Relaxed point defects in GaAl3Sb4 (P-43m)

Each is one defect in a periodic cell, named by the atoms that it adds and removes. Nearby atoms may have rearranged, and its site needn't be the most stable one. Unless it was free, the lattice is the bulk crystal's, which may come from another functional.

Zn in place of one Ga atom (Al36Ga11Sb48Zn, charge -1), relaxed in r2SCAN+rVV10:
96
Lattice="6.1459 12.2918 6.1459 6.1459 6.1459 -12.2918 -6.1459 12.2918 -6.1459" pbc="T T T"
Sb 1.53 16.902 -13.844
Al 3.069 15.366 -12.299
Ga -0.002 18.438 -12.312
Al 3.074 21.51 -12.295
Sb 4.612 10.743 -10.759
Sb 1.534 13.824 -10.763
Sb -1.529 16.907 -10.77
Sb 4.618 16.903 -10.765
Sb 1.531 19.967 -10.763
Sb 4.618 23.054 -10.763
Al 6.18 9.201 -9.235
Al 3.073 12.28 -9.223
Al -0.006 15.354 -9.22
Al 6.154 15.368 -9.21
Al 3.079 18.433 -9.219
Al 0.003 21.512 -9.217
Al 6.156 21.51 -9.219
Al 3.077 24.584 -9.216
Al 6.112 27.666 -9.236
Sb 4.606 7.684 -7.702
Sb 1.523 10.76 -7.676
Sb 7.668 10.765 -7.673
Sb -1.557 13.829 -7.687
Sb 4.609 13.823 -7.682
Sb 1.529 16.903 -7.685
Sb 7.697 16.906 -7.677
Sb 4.615 19.975 -7.679
Sb 1.53 23.059 -7.672
Sb 7.678 23.055 -7.672
Sb 4.617 26.115 -7.675
Al 3.071 9.208 -6.15
Al 9.234 21.492 -6.176
Ga 6.145 24.58 -6.15
Ga -0.021 12.291 -6.149
Ga 6.147 12.294 -6.137
Al -3.09 15.347 -6.112
Al 3.075 15.365 -6.144
Al 9.236 15.374 -6.112
Ga 0.008 18.439 -6.146
Ga 6.165 18.443 -6.145
Al 3.077 21.513 -6.139
Al 3.07 27.647 -6.148
Sb 1.528 7.677 -4.612
Sb -1.553 10.757 -4.617
Sb 4.608 10.757 -4.618
Sb -4.64 13.799 -4.642
Sb 1.529 13.82 -4.617
Sb 7.675 13.824 -4.611
Sb -1.527 16.911 -4.625
Sb 4.621 16.912 -4.618
Sb 10.776 16.926 -4.633
Sb 1.534 19.969 -4.617
Sb 7.699 19.974 -4.607
Sb 4.626 23.055 -4.619
Al 3.069 6.135 -3.073
Al -0.009 9.22 -3.078
Al -3.093 12.319 -3.092
Al 3.073 12.287 -3.068
Al -0.003 15.364 -3.072
Al 6.154 15.367 -3.068
Al -3.068 18.43 -3.068
Al 3.076 18.437 -3.07
Al 9.231 18.397 -3.085
Al 0.035 21.521 -3.056
Al 6.146 21.501 -3.078
Al 3.061 24.543 -3.063
Sb 1.533 4.597 -1.536
Sb -1.534 7.673 -1.535
Sb 4.61 7.678 -1.538
Sb 1.526 10.757 -1.53
Sb -1.537 13.821 -1.538
Sb 4.613 13.828 -1.531
Sb 1.53 16.908 -1.529
Sb 7.675 16.91 -1.521
Sb -1.538 19.984 -1.539
Sb 4.617 19.97 -1.533
Sb 1.515 23.072 -1.517
Ga 0.001 6.129 0.001
Al 3.081 9.222 0.006
Ga 0 12.301 0
Ga 6.147 12.297 0.019
Al 3.073 15.364 0.01
Ga 6.141 18.436 -0.003
Ga 0.003 18.454 0.002
Al 3.057 21.52 -0.035
Zn -0.003 24.571 -0.003
Sb 1.533 7.677 1.533
Sb 4.616 10.758 1.549
Sb 1.536 13.816 1.535
Sb 4.622 16.91 1.529
Sb 1.54 19.987 1.538
Sb 7.687 13.829 1.55
Al 3.096 12.32 3.095
Al 6.116 15.345 3.087
Al 3.07 18.428 3.068
Sb 4.638 13.807 4.637
